Relaxed point defects in TcW3C4 (P-6m2)

Each is one defect in a periodic cell, named by the atoms that it adds and removes. Nearby atoms may have rearranged, and its site needn't be the most stable one. Unless it was free, the lattice is the bulk crystal's, which may come from another functional.

Cu in place of one W atom (C36CuTc9W26), relaxed in r2SCAN:
72
Lattice="8.7039 5.0252 0 -8.7039 5.0252 0 2.9013 5.0252 8.4383" pbc="T T T"
W -1.444 2.495 0.002
Cu 1.413 2.534 0
W -5.808 5.037 0.001
Tc -2.886 5.017 0
Tc 2.908 5.034 0
W 5.79 5.017 0.001
W 4.346 7.542 0.005
Tc -0.004 10.041 0
C -4.347 4.187 1.402
C -1.433 4.176 1.394
C 4.344 4.184 1.4
C -2.899 6.694 1.397
C -0.003 6.706 1.399
C 2.897 6.728 1.411
C 5.794 6.702 1.406
C -1.476 9.204 1.406
C 1.453 9.221 1.404
C -0.036 1.615 1.454
C 1.482 4.248 1.453
C -5.736 6.661 1.452
W 1.453 2.51 2.74
Tc -2.896 5.023 2.816
W 0 5.033 2.809
Tc 2.892 5.041 2.813
W 5.795 5.024 2.817
W -4.343 7.53 2.81
W -1.453 7.539 2.812
W 1.451 7.544 2.817
W 4.348 7.541 2.831
W 7.244 7.532 2.815
Tc -0.015 10.049 2.809
W 2.916 10.047 2.814
C -1.453 4.186 4.211
C 1.444 4.184 4.208
C 4.346 4.191 4.219
C -5.805 6.703 4.207
C -2.902 6.7 4.219
C -0.002 6.701 4.219
C 2.902 6.708 4.23
C 5.799 6.7 4.232
C 8.709 6.701 4.209
C -1.451 9.214 4.22
C 1.451 9.215 4.228
C 4.354 9.208 4.23
W -0.005 5.022 5.622
Tc 2.883 5.026 5.625
W -4.355 7.545 5.621
W -1.453 7.54 5.626
W 1.444 7.534 5.63
W 7.264 7.527 5.624
W -2.89 10.047 5.628
Tc 0.005 10.047 5.623
W 2.902 10.061 5.623
Tc 5.796 10.064 5.629
W 1.446 12.565 5.607
W 4.356 7.537 5.698
C 2.865 6.642 6.985
C -0.006 6.701 7.039
C 5.87 6.662 6.986
C -4.352 9.221 7.038
C -1.444 9.214 7.041
C 1.47 9.203 7.044
C 7.248 9.207 7.034
C 10.129 9.203 7.027
C 4.386 9.274 6.984
C 0.003 11.722 7.036
C 2.896 11.732 7.033
C 5.798 11.752 7.032
W 7.24 7.537 8.437
W 2.92 10.053 8.436
W 1.444 12.566 8.434
W 4.353 12.578 8.437

Cu in place of one Tc atom (C36CuTc8W27), relaxed in r2SCAN:
72
Lattice="8.7039 5.0252 0 -8.7039 5.0252 0 2.9013 5.0252 8.4383" pbc="T T T"
Cu 0 0 0
W -4.34 2.506 0
W -1.441 2.508 0
W 1.441 2.508 0
W 4.34 2.506 0
W -5.811 5.019 0
W 0 5.039 0
Tc 2.901 5.025 0.002
W 5.811 5.019 0
W -1.452 7.548 0
W 1.452 7.548 0
C -4.343 4.184 1.405
C -1.452 4.197 1.405
C 1.452 4.198 1.404
C 4.342 4.184 1.404
C -5.808 6.698 1.401
C -2.909 6.694 1.405
C 0.001 6.706 1.401
C 2.909 6.694 1.404
C 5.807 6.697 1.401
C -0.001 1.752 1.462
C -1.516 9.174 1.462
C 1.517 9.175 1.462
W 1.443 2.526 2.814
Tc -2.901 5.025 2.813
W 0.001 5.03 2.814
Tc 2.901 5.025 2.824
W 5.795 5.012 2.814
W -4.357 7.536 2.814
W -1.46 7.535 2.813
W 1.466 7.537 2.814
W 4.356 7.535 2.814
W 7.256 7.547 2.813
W 2.908 10.044 2.813
Tc 0 10.05 2.757
C -1.451 4.188 4.219
C 1.445 4.189 4.217
C -5.806 6.702 4.219
C -2.901 6.7 4.219
C 0.003 6.702 4.219
C 2.905 6.705 4.217
C 5.803 6.696 4.219
C 8.7 6.705 4.221
C -4.35 9.207 4.217
C -1.453 9.207 4.221
C 1.457 9.214 4.221
C 4.352 9.213 4.219
W -0.007 5.019 5.625
W -4.343 7.535 5.625
W -1.446 7.536 5.625
W 4.35 7.547 5.625
W 7.249 7.535 5.625
W 1.458 7.551 5.624
W -2.893 10.037 5.624
Tc 0 10.05 5.614
W 2.9 10.055 5.625
Tc 5.803 10.05 5.625
W 1.435 12.563 5.624
Tc 2.901 5.025 5.681
C 0.005 6.698 7.037
C 5.798 6.697 7.037
C 2.902 6.777 6.976
C -4.286 9.174 6.976
C -1.441 9.209 7.035
C 1.449 9.223 7.035
C 4.354 9.223 7.033
C 7.244 9.21 7.033
C 10.088 9.175 6.976
C -0.008 11.719 7.035
C 2.9 11.731 7.037
C 5.81 11.719 7.033
Tc 0 10.05 8.436

Cu in place of one C atom (C35CuTc9W27), relaxed in r2SCAN:
72
Lattice="8.7039 5.0252 0 -8.7039 5.0252 0 2.9013 5.0252 8.4383" pbc="T T T"
W -4.342 2.519 0.001
W 1.455 2.51 0.002
W 4.348 2.524 0.003
Tc 2.915 5.027 0.008
W 5.808 5.021 0.004
W -1.452 7.526 0.002
W 1.457 7.537 0.001
Tc 0.008 10.038 0
C 0.008 1.66 1.406
C -4.357 4.202 1.406
C 1.468 4.188 1.407
C 4.358 4.192 1.409
Cu -1.574 4.259 1.406
C -5.804 6.701 1.406
C -2.917 6.697 1.407
C 0.011 6.676 1.405
C 2.913 6.706 1.407
C 5.829 6.703 1.407
C -1.449 9.2 1.405
C 1.45 9.205 1.403
W 1.455 2.51 2.811
Tc 2.916 5.025 2.813
W 5.806 5.02 2.812
W -4.356 7.549 2.814
W -1.451 7.526 2.812
W 1.457 7.535 2.809
W 4.361 7.545 2.811
Tc 0.005 10.038 2.805
W 2.89 10.048 2.81
W 0.079 5.036 2.875
Tc -3.015 5.093 2.919
W 7.282 7.464 2.875
C -1.445 4.187 4.218
C 1.48 4.186 4.238
C 4.355 4.189 4.219
C -5.805 6.702 4.22
C 0.007 6.708 4.23
C 2.906 6.7 4.215
C 5.798 6.69 4.232
C -1.453 9.208 4.211
C 1.445 9.21 4.211
C 4.324 9.203 4.25
C 0.015 11.704 4.232
C -2.908 6.731 4.251
W 0 5.02 5.637
Tc 2.906 5.023 5.626
W -4.353 7.545 5.629
W -1.454 7.539 5.626
W 1.455 7.541 5.615
W 4.353 7.532 5.625
W 7.253 7.549 5.633
W -2.908 10.047 5.622
Tc -0.004 10.047 5.612
W 2.891 10.045 5.618
Tc 5.803 10.056 5.639
W 1.456 12.565 5.627
C -0.003 6.69 7.021
C 2.918 6.676 7.013
C 5.8 6.701 7.031
C -4.352 9.21 7.032
C -1.481 9.203 7
C 1.454 9.208 7.033
C 4.378 9.211 7.019
C 7.253 9.22 7.04
C 10.158 9.209 7.036
C 2.907 11.734 7.019
C 5.806 11.73 7.04
C -0.006 11.755 7.001
Tc -0.116 10.115 8.333
W 1.481 7.464 8.376
W -2.913 10.048 8.437
W 2.979 10.062 8.376
